Relaxed structures from a DFT study of a free-standing (-101) film of 3 cation layers cut from monoclinic (P21/c) HfO2; bare

They can include metastable forms, forms that only their symmetry keeps from distorting, and reference structures, such as a clean host or a free molecule. Many lattices were held, and may come from another functional. Learned potentials proposed many of the starting structures, and made any amorphous part.

A film (6 Hf and 12 O atoms), relaxed in r2SCAN+rVV10:
18
Lattice="5.1829 0 0 0 6.6928 0 0 0 19.3" pbc="T T F"
O 2.629 4.585 6.988
O 1.304 0.908 7.439
O 3.8 1.243 7.742
Hf 2.395 2.814 7.932
Hf 2.614 6.241 8.035
O 0.477 3.201 8.518
Hf 0.108 1.129 9.161
O 3.124 3.83 9.492
O 1.22 5.904 9.565
O 3.958 6.211 9.733
O 2.056 1.59 9.808
Hf 5.071 4.294 10.139
O 4.703 2.221 10.782
Hf 2.565 5.876 11.264
Hf 2.784 2.608 11.367
O 1.379 4.181 11.556
O 3.875 4.516 11.859
O 2.551 0.838 12.312

A film (6 Hf and 12 O atoms), relaxed in r2SCAN+rVV10:
18
Lattice="5.1829 0 0 0 6.6928 0 0 0 19.3" pbc="T T F"
O 2.039 4.396 6.989
O 4.014 1.05 7.605
O 1.563 1.05 7.724
Hf 2.769 2.792 7.943
Hf 2.768 6 7.944
O 4.142 4.396 8.23
Hf 0.184 1.05 9.202
O 1.317 2.972 9.439
O 1.317 5.821 9.44
O 3.867 2.474 9.861
O 3.867 6.318 9.86
Hf 5 4.396 10.097
O 1.043 1.05 11.07
Hf 2.416 2.654 11.356
Hf 2.416 6.139 11.356
O 3.621 4.396 11.576
O 1.17 4.396 11.695
O 3.145 1.05 12.311
